Relaxed structures from a DFT study of Pt on Rh's site at the 1/2⟨110⟩ 60° dislocation in Rh (Fm-3m)

They can include metastable forms and reference structures, such as a clean host or a free molecule. Learned potentials proposed many of the starting structures, and made any amorphous part.

The defect in the dipole's cell (PtRh629), relaxed in PBEsol with the first 429 atoms held:
630
Lattice="40.6923 0 -0.6684 1.2043 26.2167 0.6924 0 0 8.0214" pbc="T T T"
Rh 19.523 1.009 -0.283
Rh 21.156 3.115 -0.21
Rh 19.806 7.525 -0.113
Rh 23.121 18.385 0.141
Rh 27.5 18.365 0.097
Rh 2.021 7.829 0.24
Rh 25.531 20.588 0.215
Rh 30.449 20.615 0.274
Rh 27.092 22.721 0.34
Rh 22.22 22.829 0.285
Rh 23.88 24.935 0.37
Rh 31.973 22.773 0.484
Rh 35.343 20.712 0.672
Rh 36.815 22.917 0.705
Rh 2.701 1.299 0.774
Rh 40.088 20.876 0.786
Rh 41.566 23.092 0.764
Rh 7.524 1.367 0.937
Rh 4.237 3.482 0.891
Rh 40.325 14.306 0.942
Rh 38.699 18.637 0.91
Rh 17.13 1.117 1.041
Rh 12.33 1.321 1.006
Rh 9.119 3.534 1.036
Rh 37.264 16.377 1.008
Rh 21.91 0.917 1.071
Rh 18.78 3.206 1.115
Rh 13.991 3.427 1.091
Rh 5.761 5.64 1.101
Rh 34.191 18.426 1.138
Rh 20.435 5.313 1.179
Rh 15.682 5.508 1.171
Rh 10.679 5.668 1.161
Rh 17.535 7.624 1.223
Rh 13.092 7.872 1.235
Rh 8.712 7.89 1.279
Rh 19.139 9.757 1.275
Rh 14.644 9.988 1.295
Rh 10.167 10.113 1.344
Rh 20.701 11.896 1.32
Rh 16.198 12.118 1.341
Rh 4.257 7.856 1.431
Rh 5.706 10.07 1.444
Rh 7.198 12.293 1.428
Rh 11.697 12.292 1.371
Rh 22.263 14.033 1.359
Rh 17.765 14.255 1.383
Rh 13.247 14.443 1.402
Rh 8.709 14.504 1.432
Rh 23.808 16.174 1.398
Rh 19.325 16.389 1.43
Rh 14.805 16.59 1.442
Rh 29.72 18.397 1.384
Rh 2.382 25.305 1.436
Rh 2.685 12.212 1.54
Rh 4.172 14.444 1.496
Rh 1.112 16.556 1.548
Rh 5.676 16.668 1.478
Rh 10.244 16.691 1.451
Rh 25.307 18.332 1.461
Rh 20.916 18.511 1.486
Rh 16.405 18.732 1.489
Rh 2.59 18.792 1.498
Rh 7.199 18.879 1.478
Rh 11.812 18.861 1.483
Rh 22.987 20.644 1.546
Rh 18.137 20.854 1.539
Rh 4.077 21.012 1.474
Rh 13.427 21.012 1.526
Rh 8.749 21.069 1.501
Rh 5.6 23.218 1.488
Rh 7.151 25.407 1.544
Rh 1.209 9.975 1.613
Rh 28.017 20.592 1.568
Rh 24.642 22.739 1.644
Rh 19.818 22.943 1.608
Rh 15.054 23.141 1.586
Rh 10.326 23.24 1.551
Rh 11.919 25.398 1.622
Rh 32.883 20.661 1.745
Rh 29.538 22.744 1.726
Rh 26.279 24.889 1.735
Rh 21.478 25.03 1.687
Rh 16.687 25.248 1.658
Rh 34.413 22.821 1.972
Rh 0.304 1.219 2.051
Rh 1.797 3.434 2.077
Rh 37.731 20.793 2.1
Rh 39.194 23.009 2.075
Rh 40.692 25.222 2.07
Rh 5.11 1.342 2.204
Rh 40.986 18.722 2.196
Rh 9.931 1.367 2.315
Rh 6.673 3.512 2.323
Rh 3.327 5.594 2.303
Rh 41.111 12.137 2.288
Rh 39.531 16.474 2.272
Rh 36.434 18.532 2.334
Rh 19.523 1.009 2.391
Rh 14.732 1.227 2.363
Rh 16.392 3.313 2.441
Rh 11.568 3.517 2.406
Rh 21.156 3.115 2.464
Rh 18.073 5.403 2.511
Rh 13.223 5.612 2.504
Rh 8.193 5.663 2.482
Rh 19.806 7.525 2.561
Rh 15.296 7.746 2.563
Rh 10.905 7.923 2.589
Rh 16.886 9.868 2.619
Rh 31.955 18.4 2.62
Rh 6.492 7.859 2.666
Rh 7.936 10.096 2.723
Rh 12.404 10.082 2.652
Rh 18.446 12.002 2.666
Rh 13.949 12.223 2.691
Rh 9.446 12.31 2.731
Rh 20.013 14.139 2.709
Rh 15.511 14.36 2.73
Rh 4.946 12.263 2.812
Rh 6.442 14.485 2.795
Rh 10.978 14.492 2.751
Rh 21.568 16.268 2.755
Rh 17.072 16.499 2.775
Rh 3.393 16.621 2.843
Rh 7.96 16.694 2.798
Rh 12.528 16.655 2.783
Rh 23.121 18.385 2.815
Rh 27.5 18.365 2.771
Rh 18.676 18.633 2.826
Rh 4.893 18.845 2.82
Rh 14.114 18.809 2.823
Rh 9.506 18.885 2.816
Rh 1.739 20.95 2.801
Rh 6.413 21.054 2.822
Rh 3.238 23.165 2.794
Rh 4.764 25.371 2.82
Rh 2.021 7.829 2.913
Rh 3.464 10.04 2.855
Rh 1.901 14.385 2.884
Rh 25.531 20.588 2.889
Rh 30.449 20.615 2.948
Rh 20.527 20.749 2.879
Rh 15.775 20.943 2.871
Rh 11.086 21.055 2.852
Rh 17.43 23.051 2.935
Rh 7.963 23.243 2.859
Rh 12.687 23.206 2.908
Rh 9.538 25.418 2.928
Rh 27.092 22.721 3.014
Rh 22.22 22.829 2.959
Rh 23.88 24.935 3.044
Rh 19.08 25.14 3.009
Rh 14.3 25.339 2.979
Rh 31.973 22.773 3.157
Rh 35.343 20.712 3.346
Rh 2.701 1.299 3.447
Rh 36.815 22.917 3.379
Rh 41.566 23.092 3.438
Rh 40.088 20.876 3.459
Rh 7.524 1.367 3.611
Rh 4.237 3.482 3.565
Rh 40.325 14.306 3.616
Rh 38.699 18.637 3.584
Rh 21.91 0.917 3.744
Rh 17.13 1.117 3.714
Rh 12.33 1.321 3.679
Rh 9.119 3.534 3.71
Rh 37.264 16.377 3.682
Rh 18.78 3.206 3.788
Rh 13.991 3.427 3.765
Rh 15.682 5.508 3.845
Rh 5.761 5.64 3.775
Rh 10.679 5.668 3.835
Rh 34.191 18.426 3.811
Rh 20.435 5.313 3.852
Rh 17.535 7.624 3.897
Rh 13.092 7.872 3.909
Rh 19.139 9.757 3.949
Rh 8.712 7.89 3.953
Rh 14.644 9.988 3.969
Rh 10.167 10.113 4.018
Rh 20.7 11.896 3.994
Rh 16.198 12.118 4.015
Rh 11.697 12.292 4.044
Rh 22.263 14.033 4.033
Rh 4.257 7.856 4.105
Rh 5.706 10.07 4.117
Rh 7.198 12.293 4.102
Rh 17.765 14.255 4.057
Rh 13.247 14.443 4.076
Rh 8.709 14.504 4.106
Rh 23.808 16.174 4.072
Rh 19.325 16.389 4.104
Rh 14.805 16.59 4.116
Rh 10.244 16.691 4.125
Rh 25.307 18.332 4.135
Rh 29.72 18.397 4.058
Rh 4.077 21.012 4.148
Rh 2.382 25.305 4.11
Rh 2.685 12.212 4.213
Rh 4.172 14.444 4.17
Rh 1.112 16.556 4.222
Rh 5.676 16.668 4.152
Rh 20.916 18.511 4.16
Rh 16.405 18.732 4.162
Rh 2.59 18.792 4.172
Rh 7.199 18.879 4.152
Rh 11.812 18.861 4.156
Rh 22.987 20.644 4.22
Rh 28.017 20.592 4.242
Rh 18.137 20.854 4.213
Rh 13.427 21.012 4.2
Rh 8.749 21.069 4.175
Rh 5.6 23.218 4.161
Rh 10.326 23.24 4.225
Rh 7.151 25.407 4.217
Rh 1.209 9.975 4.286
Rh 24.642 22.739 4.318
Rh 19.818 22.943 4.282
Rh 15.054 23.141 4.26
Rh 16.687 25.248 4.332
Rh 11.919 25.398 4.295
Rh 32.883 20.661 4.419
Rh 29.538 22.744 4.4
Rh 26.279 24.889 4.408
Rh 21.478 25.03 4.36
Rh 34.413 22.821 4.646
Rh 0.304 1.219 4.725
Rh 39.194 23.009 4.749
Rh 40.692 25.222 4.744
Rh 1.797 3.434 4.751
Rh 37.731 20.793 4.774
Rh 5.11 1.342 4.877
Rh 39.531 16.474 4.946
Rh 40.986 18.722 4.87
Rh 14.732 1.227 5.036
Rh 9.931 1.367 4.989
Rh 6.672 3.512 4.996
Rh 3.327 5.594 4.977
Rh 41.111 12.137 4.962
Rh 36.434 18.532 5.008
Rh 19.523 1.009 5.065
Rh 21.156 3.115 5.138
Rh 16.392 3.313 5.115
Rh 11.568 3.517 5.079
Rh 18.073 5.403 5.184
Rh 13.223 5.612 5.177
Rh 8.193 5.663 5.156
Rh 19.806 7.525 5.234
Rh 15.296 7.746 5.237
Rh 6.492 7.859 5.34
Rh 10.905 7.923 5.263
Rh 16.886 9.868 5.293
Rh 12.404 10.082 5.325
Rh 18.446 12.002 5.34
Rh 31.955 18.4 5.294
Rh 7.936 10.096 5.397
Rh 13.949 12.223 5.365
Rh 9.446 12.31 5.404
Rh 20.013 14.139 5.382
Rh 15.511 14.36 5.403
Rh 10.978 14.492 5.425
Rh 21.568 16.268 5.429
Rh 17.072 16.499 5.448
Rh 27.5 18.365 5.445
Rh 3.464 10.04 5.529
Rh 4.946 12.263 5.486
Rh 6.442 14.485 5.469
Rh 3.393 16.621 5.517
Rh 7.96 16.694 5.472
Rh 12.528 16.655 5.456
Rh 23.121 18.385 5.488
Rh 18.676 18.633 5.5
Rh 4.893 18.845 5.494
Rh 14.114 18.809 5.497
Rh 9.506 18.885 5.49
Rh 1.739 20.95 5.475
Rh 15.775 20.943 5.544
Rh 6.413 21.054 5.496
Rh 11.086 21.055 5.526
Rh 3.238 23.165 5.468
Rh 7.963 23.243 5.533
Rh 4.764 25.371 5.494
Rh 2.021 7.829 5.587
Rh 1.901 14.385 5.557
Rh 25.531 20.588 5.563
Rh 30.449 20.615 5.622
Rh 20.527 20.749 5.552
Rh 22.22 22.829 5.633
Rh 17.43 23.051 5.608
Rh 12.687 23.206 5.582
Rh 9.538 25.418 5.602
Rh 27.091 22.721 5.688
Rh 23.88 24.935 5.718
Rh 19.08 25.14 5.682
Rh 14.3 25.339 5.653
Rh 31.973 22.773 5.831
Rh 35.343 20.712 6.02
Rh 2.701 1.299 6.121
Rh 40.088 20.876 6.133
Rh 36.815 22.917 6.052
Rh 41.566 23.092 6.112
Rh 4.237 3.482 6.239
Rh 7.524 1.367 6.284
Rh 40.325 14.306 6.29
Rh 38.699 18.637 6.258
Rh 21.91 0.917 6.418
Rh 17.13 1.117 6.388
Rh 12.33 1.321 6.353
Rh 13.991 3.427 6.438
Rh 9.119 3.534 6.383
Rh 5.761 5.64 6.449
Rh 37.264 16.377 6.356
Rh 18.78 3.206 6.462
Rh 20.435 5.313 6.526
Rh 15.682 5.508 6.518
Rh 10.679 5.668 6.509
Rh 34.191 18.426 6.485
Rh 17.535 7.624 6.571
Rh 8.712 7.89 6.627
Rh 13.092 7.872 6.583
Rh 19.139 9.757 6.622
Rh 14.644 9.988 6.643
Rh 10.167 10.113 6.691
Rh 20.701 11.896 6.667
Rh 16.198 12.118 6.689
Rh 11.697 12.292 6.718
Rh 22.263 14.033 6.706
Rh 17.765 14.255 6.731
Rh 23.808 16.174 6.746
Rh 29.72 18.397 6.731
Rh 4.257 7.856 6.778
Rh 5.706 10.071 6.791
Rh 7.198 12.293 6.775
Rh 4.172 14.444 6.843
Rh 13.247 14.443 6.75
Rh 8.709 14.504 6.78
Rh 19.325 16.389 6.778
Rh 14.805 16.59 6.79
Rh 5.676 16.668 6.826
Rh 10.244 16.691 6.799
Rh 25.307 18.332 6.808
Rh 20.916 18.511 6.834
Rh 16.405 18.732 6.836
Rh 2.59 18.792 6.846
Rh 7.199 18.879 6.826
Rh 11.812 18.861 6.83
Rh 4.077 21.012 6.821
Rh 8.749 21.069 6.848
Rh 5.6 23.218 6.835
Rh 2.382 25.305 6.784
Rh 2.685 12.212 6.887
Rh 1.112 16.556 6.895
Rh 22.987 20.644 6.893
Rh 28.017 20.592 6.915
Rh 18.137 20.854 6.886
Rh 13.427 21.012 6.874
Rh 15.054 23.141 6.934
Rh 10.326 23.24 6.898
Rh 7.151 25.407 6.891
Rh 1.209 9.975 6.96
Rh 24.642 22.739 6.991
Rh 19.818 22.943 6.956
Rh 21.478 25.03 7.035
Rh 16.687 25.248 7.006
Rh 11.919 25.398 6.969
Rh 32.883 20.661 7.092
Rh 29.538 22.743 7.074
Rh 26.279 24.889 7.082
Rh 34.413 22.821 7.319
Rh 0.304 1.219 7.398
Rh 1.797 3.434 7.424
Rh 37.731 20.793 7.447
Rh 39.194 23.009 7.422
Rh 40.692 25.222 7.417
Rh 40.986 18.722 7.544
Rh 5.11 1.342 7.551
Rh 41.111 12.137 7.635
Rh 39.531 16.474 7.62
Rh 14.732 1.227 7.71
Rh 9.931 1.367 7.662
Rh 6.672 3.512 7.67
Rh 3.327 5.594 7.651
Rh 36.434 18.532 7.681
Rh 16.392 3.313 7.788
Rh 11.568 3.517 7.753
Rh 8.193 5.663 7.829
Rh 18.073 5.403 7.858
Rh 13.223 5.612 7.851
Rh 15.296 7.746 7.911
Rh 10.905 7.924 7.936
Rh 6.492 7.859 8.014
Rh 16.886 9.868 7.967
Rh 12.404 10.082 7.999
Rh 18.446 12.002 8.014
Rh 13.949 12.223 8.038
Rh 31.955 18.4 7.967
Rh 7.936 10.096 8.07
Rh 9.446 12.31 8.078
Rh 20.013 14.139 8.057
Rh 15.511 14.36 8.078
Rh 6.442 14.485 8.143
Rh 10.978 14.492 8.1
Rh 21.568 16.268 8.102
Rh 17.072 16.499 8.123
Rh 7.96 16.694 8.146
Rh 12.528 16.655 8.131
Rh 1.739 20.95 8.149
Rh 3.238 23.165 8.142
Rh 3.464 10.04 8.202
Rh 4.946 12.263 8.16
Rh 1.901 14.385 8.232
Rh 3.393 16.621 8.191
Rh 18.676 18.633 8.174
Rh 4.893 18.845 8.168
Rh 14.114 18.809 8.171
Rh 9.506 18.885 8.164
Rh 20.527 20.749 8.227
Rh 15.775 20.943 8.219
Rh 6.413 21.054 8.171
Rh 11.086 21.055 8.2
Rh 7.963 23.243 8.207
Rh 4.764 25.371 8.168
Rh 17.43 23.051 8.283
Rh 12.687 23.206 8.256
Rh 14.3 25.339 8.327
Rh 9.538 25.418 8.276
Rh 19.08 25.14 8.357
Rh 39.641 9.878 -0.3
Rh 29.058 0.847 -0.169
Rh 24.29 0.858 -0.246
Rh 25.883 3.015 -0.176
Rh 22.782 5.244 -0.151
Rh 38.206 7.618 -0.202
Rh 35.102 9.701 -0.172
Rh 36.58 11.95 -0.234
Rh 33.527 14.044 -0.163
Rh 33.829 0.948 -0.061
Rh 30.608 3.033 -0.113
Rh 35.339 3.161 -0.057
Rh 27.456 5.185 -0.127
Rh 32.138 5.229 -0.105
Rh 36.818 5.378 -0.077
Rh 24.396 7.396 -0.107
Rh 28.996 7.377 -0.111
Rh 33.634 7.465 -0.13
Rh 25.964 9.566 -0.076
Rh 30.53 9.603 -0.11
Rh 21.405 9.667 -0.066
Rh 27.5 11.753 -0.056
Rh 32.039 11.816 -0.121
Rh 29.013 13.965 -0.052
Rh 38.601 1.124 0.007
Rh 40.089 3.338 0.003
Rh 22.964 11.813 -0.027
Rh 24.514 13.965 0.006
Rh 26.044 16.142 0.033
Rh 28.685 24.888 0.438
Rh 33.509 24.955 0.602
Rh 0.869 5.543 0.703
Rh 38.303 25.13 0.701
Rh 40.471 7.722 1.048
Rh 38.846 12.043 1.031
Rh 26.672 0.838 1.121
Rh 23.522 3.05 1.141
Rh 37.375 9.781 1.109
Rh 35.793 14.117 1.095
Rh 31.446 0.883 1.229
Rh 28.245 3.012 1.19
Rh 25.121 5.201 1.197
Rh 29.785 5.187 1.226
Rh 34.474 5.303 1.249
Rh 22.096 7.448 1.226
Rh 26.7 7.371 1.233
Pt 31.316 7.409 1.23
Rh 35.922 7.533 1.186
Rh 32.826 9.65 1.206
Rh 34.31 11.871 1.166
Rh 31.265 13.995 1.238
Rh 32.747 16.216 1.195
Rh 36.212 1.032 1.311
Rh 32.973 3.086 1.255
Rh 37.71 3.246 1.306
Rh 39.174 5.462 1.281
Rh 23.682 9.601 1.267
Rh 28.248 9.563 1.251
Rh 25.232 11.764 1.298
Rh 29.768 11.776 1.254
Rh 26.765 13.946 1.319
Rh 28.275 16.16 1.327
Rh 31.1 24.913 1.845
Rh 35.906 25.035 1.999
Rh 24.29 0.858 2.427
Rh 39.641 9.878 2.374
Rh 36.58 11.95 2.44
Rh 38.059 14.212 2.351
Rh 35.003 16.279 2.438
Rh 29.058 0.847 2.505
Rh 25.883 3.015 2.498
Rh 22.782 5.244 2.523
Rh 27.456 5.185 2.549
Rh 38.206 7.618 2.472
Rh 35.102 9.701 2.503
Rh 33.526 14.044 2.511
Rh 33.829 0.948 2.614
Rh 30.609 3.034 2.562
Rh 35.339 3.161 2.617
Rh 32.138 5.229 2.584
Rh 36.818 5.378 2.596
Rh 24.396 7.396 2.567
Rh 28.995 7.377 2.579
Rh 33.635 7.464 2.56
Rh 25.964 9.566 2.598
Rh 30.529 9.602 2.579
Rh 21.405 9.667 2.607
Rh 22.964 11.813 2.647
Rh 27.501 11.753 2.617
Rh 32.039 11.816 2.555
Rh 29.013 13.965 2.623
Rh 30.506 16.186 2.607
Rh 38.601 1.124 2.68
Rh 40.089 3.338 2.677
Rh 24.514 13.965 2.679
Rh 26.044 16.142 2.706
Rh 28.685 24.888 3.112
Rh 33.509 24.955 3.276
Rh 0.869 5.543 3.376
Rh 38.303 25.13 3.375
Rh 40.471 7.722 3.722
Rh 38.846 12.043 3.705
Rh 26.672 0.837 3.795
Rh 23.522 3.05 3.815
Rh 37.375 9.781 3.784
Rh 34.311 11.872 3.84
Rh 35.793 14.118 3.769
Rh 31.446 0.883 3.903
Rh 28.245 3.011 3.864
Rh 32.972 3.089 3.928
Rh 25.121 5.201 3.871
Rh 29.795 5.199 3.901
Rh 34.475 5.303 3.924
Rh 22.095 7.448 3.9
Rh 26.702 7.371 3.906
Rh 31.316 7.41 3.92
Rh 35.92 7.533 3.859
Rh 23.682 9.601 3.94
Rh 28.247 9.564 3.926
Rh 32.819 9.636 3.881
Rh 29.768 11.773 3.928
Rh 31.265 13.994 3.912
Rh 32.747 16.215 3.869
Rh 36.212 1.032 3.985
Rh 37.71 3.246 3.98
Rh 39.174 5.462 3.955
Rh 25.233 11.764 3.972
Rh 26.765 13.947 3.993
Rh 28.275 16.161 4.001
Rh 31.1 24.913 4.519
Rh 35.907 25.034 4.672
Rh 39.641 9.877 5.048
Rh 38.059 14.212 5.025
Rh 24.29 0.858 5.101
Rh 38.205 7.618 5.146
Rh 36.58 11.949 5.114
Rh 35.003 16.28 5.112
Rh 29.058 0.848 5.179
Rh 25.883 3.016 5.172
Rh 30.609 3.036 5.235
Rh 22.782 5.245 5.197
Rh 27.459 5.186 5.222
Rh 32.135 5.24 5.25
Rh 24.397 7.396 5.24
Rh 29.007 7.377 5.245
Rh 33.624 7.463 5.226
Rh 30.533 9.591 5.245
Rh 35.1 9.701 5.176
Rh 32.039 11.814 5.228
Rh 33.526 14.043 5.185
Rh 33.828 0.949 5.287
Rh 35.339 3.161 5.291
Rh 36.818 5.378 5.27
Rh 25.964 9.566 5.272
Rh 21.405 9.667 5.281
Rh 22.964 11.813 5.321
Rh 27.5 11.754 5.291
Rh 29.014 13.963 5.296
Rh 30.505 16.185 5.281
Rh 38.601 1.124 5.354
Rh 40.089 3.338 5.35
Rh 24.514 13.965 5.353
Rh 26.044 16.142 5.38
Rh 28.685 24.888 5.786
Rh 33.51 24.955 5.95
Rh 38.302 25.13 6.048
Rh 0.868 5.543 6.05
Rh 40.471 7.722 6.396
Rh 38.846 12.043 6.379
Rh 35.793 14.118 6.442
Rh 26.672 0.837 6.468
Rh 28.245 3.011 6.537
Rh 23.522 3.05 6.489
Rh 25.121 5.201 6.544
Rh 35.919 7.533 6.535
Rh 37.375 9.781 6.457
Rh 34.311 11.872 6.513
Rh 32.747 16.215 6.543
Rh 31.446 0.883 6.576
Rh 32.972 3.089 6.603
Rh 29.795 5.2 6.573
Rh 34.474 5.303 6.596
Rh 39.174 5.462 6.629
Rh 22.095 7.448 6.574
Rh 26.702 7.372 6.581
Rh 31.317 7.41 6.56
Rh 23.682 9.601 6.614
Rh 28.247 9.564 6.598
Rh 32.819 9.637 6.554
Rh 25.233 11.764 6.646
Rh 29.768 11.773 6.602
Rh 31.265 13.995 6.585
Rh 36.212 1.032 6.659
Rh 37.71 3.246 6.654
Rh 26.765 13.947 6.667
Rh 28.275 16.161 6.675
Rh 31.1 24.913 7.193
Rh 35.907 25.034 7.346
Rh 38.059 14.212 7.699
Rh 35.003 16.28 7.786
Rh 30.506 16.186 7.954

The defect in the perfect supercell (PtRh242), relaxed in PBEsol with the first 39 atoms held:
243
Lattice="20.8401 0 1.3369 11.5778 19.6482 1.3369 0 0 8.0214" pbc="T T T"
Rh 6.947 6.549 1.337
Rh 8.49 8.733 1.337
Rh 7.719 4.366 2.674
Rh 9.262 6.549 2.674
Rh 6.175 8.733 2.674
Rh 10.806 8.733 2.674
Rh 24.699 8.733 2.674
Rh 16.981 10.916 2.674
Rh 21.612 10.916 2.674
Rh 18.525 13.099 2.674
Rh 20.068 15.282 2.674
Rh 6.947 6.549 4.011
Rh 8.49 8.733 4.011
Rh 19.296 10.916 4.011
Rh 20.84 13.099 4.011
Rh 7.719 4.366 5.348
Rh 9.262 6.549 5.348
Rh 6.175 8.733 5.348
Rh 10.806 8.733 5.348
Rh 24.699 8.733 5.348
Rh 16.981 10.916 5.348
Rh 21.612 10.916 5.348
Rh 18.525 13.099 5.348
Rh 20.068 15.282 5.348
Rh 6.947 6.549 6.685
Rh 8.49 8.733 6.685
Rh 19.296 10.916 6.685
Rh 20.84 13.099 6.685
Rh 7.719 4.366 8.021
Rh 9.262 6.549 8.021
Rh 6.175 8.733 8.021
Rh 10.806 8.733 8.021
Rh 24.699 8.733 8.021
Rh 16.981 10.916 8.021
Rh 21.612 10.916 8.021
Rh 18.525 13.099 8.021
Rh 20.068 15.282 8.021
Rh 19.296 10.916 9.358
Rh 20.84 13.099 9.358
Rh 0.015 0.001 0.007
Rh 2.317 0.001 1.336
Rh 6.947 0 1.337
Rh 11.576 0.001 1.337
Rh 16.193 0.001 1.345
Rh 3.861 2.184 1.337
Rh 8.49 2.183 1.337
Rh 13.12 2.185 1.337
Rh 17.747 2.199 1.345
Rh 5.403 4.367 1.337
Rh 10.034 4.367 1.337
Rh 14.664 4.369 1.337
Rh 11.577 6.55 1.337
Rh 16.208 6.552 1.337
Rh 13.121 8.733 1.337
Rh 10.034 10.915 1.337
Rh 14.665 10.916 1.337
Rh 11.578 13.098 1.337
Rh 13.123 15.281 1.337
Rh 0.003 0.001 2.674
Rh 4.631 0.001 2.674
Rh 9.261 0 2.674
Rh 13.892 0.001 2.673
Rh 18.524 0.001 2.691
Rh 1.545 2.185 2.674
Rh 6.175 2.183 2.674
Rh 10.805 2.184 2.674
Rh 15.433 2.187 2.675
Rh 20.069 2.186 2.675
Rh 3.088 4.367 2.674
Rh 12.349 4.367 2.674
Rh 16.98 4.369 2.673
Rh 21.613 4.369 2.675
Rh 4.631 6.55 2.674
Rh 13.893 6.551 2.674
Rh 18.524 6.552 2.674
Rh 23.156 6.551 2.674
Rh 15.436 8.734 2.674
Rh 20.068 8.733 2.674
Rh 7.719 10.916 2.674
Rh 12.35 10.915 2.674
Rh 26.243 10.916 2.674
Rh 9.262 13.098 2.674
Rh 13.894 13.098 2.674
Rh 23.155 13.099 2.674
Rh 27.786 13.098 2.674
Rh 10.806 15.281 2.673
Rh 15.438 15.282 2.674
Rh 24.698 15.281 2.674
Rh 29.33 15.278 2.675
Rh 12.353 17.463 2.675
Rh 16.982 17.465 2.674
Rh 21.611 17.465 2.674
Rh 26.239 17.464 2.675
Rh 30.879 17.452 2.681
Rh 2.317 0.001 4.011
Rh 6.947 0 4.011
Rh 11.578 0 4.011
Rh 16.205 0.002 4.011
Rh 3.861 2.184 4.011
Rh 8.49 2.183 4.011
Rh 13.119 2.184 4.011
Rh 17.75 2.188 4.011
Rh 5.404 4.367 4.011
Rh 10.034 4.367 4.011
Rh 14.664 4.369 4.011
Rh 19.297 4.369 4.011
Rh 11.577 6.55 4.011
Rh 16.209 6.55 4.011
Rh 20.84 6.551 4.011
Rh 13.121 8.733 4.011
Rh 17.752 8.733 4.011
Rh 22.384 8.733 4.011
Rh 10.035 10.916 4.011
Rh 14.665 10.916 4.011
Rh 23.927 10.916 4.011
Rh 11.578 13.099 4.011
Rh 16.209 13.099 4.011
Rh 25.471 13.098 4.011
Rh 13.123 15.281 4.011
Rh 17.753 15.282 4.011
Rh 22.383 15.282 4.011
Rh 27.014 15.281 4.011
Rh 14.668 17.465 4.011
Rh 19.296 17.465 4.011
Rh 23.925 17.465 4.011
Rh 28.557 17.464 4.012
Rh 0.015 0.001 5.34
Rh 4.633 0 5.347
Rh 9.261 0 5.348
Rh 13.892 0.001 5.349
Rh 18.525 0.001 5.331
Rh 1.547 2.186 5.347
Rh 6.175 2.183 5.348
Rh 10.805 2.183 5.348
Rh 15.433 2.186 5.347
Rh 20.07 2.187 5.347
Rh 3.089 4.368 5.348
Rh 12.349 4.367 5.348
Rh 16.98 4.369 5.349
Rh 21.613 4.369 5.348
Rh 4.631 6.55 5.348
Rh 13.893 6.551 5.348
Rh 18.524 6.552 5.348
Rh 23.156 6.551 5.348
Rh 15.436 8.734 5.348
Rh 20.068 8.733 5.348
Rh 7.719 10.916 5.348
Rh 12.35 10.915 5.348
Rh 26.243 10.916 5.348
Rh 9.262 13.098 5.348
Rh 13.894 13.098 5.347
Rh 23.155 13.099 5.348
Rh 27.786 13.099 5.348
Rh 10.806 15.281 5.348
Rh 15.438 15.282 5.348
Rh 24.699 15.282 5.348
Rh 29.33 15.281 5.347
Rh 12.353 17.464 5.346
Rh 16.982 17.465 5.348
Rh 21.611 17.466 5.348
Rh 26.241 17.465 5.348
Rh 30.875 17.462 5.347
Rh 2.32 0.001 6.685
Rh 6.947 0 6.685
Rh 11.575 0.001 6.684
Rh 16.193 0.001 6.677
Rh 3.861 2.184 6.685
Rh 8.49 2.183 6.685
Rh 13.119 2.185 6.685
Rh 17.747 2.199 6.677
Rh 5.404 4.367 6.685
Rh 10.034 4.367 6.685
Rh 14.664 4.369 6.685
Rh 19.297 4.372 6.684
Rh 11.577 6.55 6.685
Rh 16.208 6.552 6.684
Rh 20.841 6.552 6.685
Rh 13.121 8.733 6.685
Rh 17.752 8.734 6.685
Rh 22.384 8.733 6.685
Rh 10.034 10.915 6.685
Rh 14.665 10.916 6.685
Rh 23.927 10.916 6.684
Rh 11.579 13.098 6.684
Rh 16.209 13.099 6.684
Rh 25.471 13.099 6.684
Rh 13.123 15.281 6.684
Rh 17.753 15.282 6.684
Rh 22.383 15.282 6.684
Rh 27.014 15.281 6.684
Rh 14.667 17.465 6.684
Rh 19.296 17.465 6.685
Rh 23.926 17.465 6.684
Rh 28.557 17.464 6.683
Rh 4.633 0 8.022
Rh 9.262 0 8.021
Rh 13.889 0.001 8.022
Pt 18.524 0.001 8.022
Rh 1.547 2.186 8.023
Rh 6.175 2.184 8.022
Rh 10.805 2.184 8.022
Rh 15.434 2.186 8.022
Rh 20.078 2.199 8.022
Rh 3.089 4.368 8.022
Rh 12.349 4.368 8.022
Rh 16.979 4.371 8.022
Rh 21.612 4.368 8.022
Rh 23.156 6.55 8.022
Rh 4.631 6.55 8.021
Rh 13.893 6.551 8.022
Rh 18.524 6.552 8.022
Rh 15.437 8.734 8.021
Rh 20.068 8.734 8.021
Rh 7.719 10.916 8.022
Rh 12.35 10.916 8.021
Rh 26.243 10.916 8.022
Rh 9.262 13.097 8.021
Rh 13.894 13.098 8.021
Rh 23.156 13.099 8.021
Rh 27.786 13.098 8.021
Rh 10.807 15.278 8.021
Rh 15.438 15.282 8.021
Rh 24.698 15.281 8.021
Rh 29.329 15.278 8.02
Rh 12.352 17.464 8.021
Rh 16.981 17.465 8.021
Rh 21.611 17.465 8.021
Rh 26.239 17.464 8.021
Rh 30.879 17.451 8.014
Rh 19.297 4.372 9.36
Rh 20.841 6.552 9.359
Rh 17.752 8.734 9.358
Rh 22.384 8.733 9.358
Rh 23.927 10.915 9.358
Rh 16.209 13.099 9.358
Rh 25.471 13.099 9.358
Rh 17.753 15.282 9.358
Rh 22.383 15.282 9.358
Rh 27.014 15.282 9.358
Rh 14.667 17.465 9.358
Rh 19.296 17.465 9.358
Rh 23.925 17.465 9.358
Rh 28.548 17.451 9.358
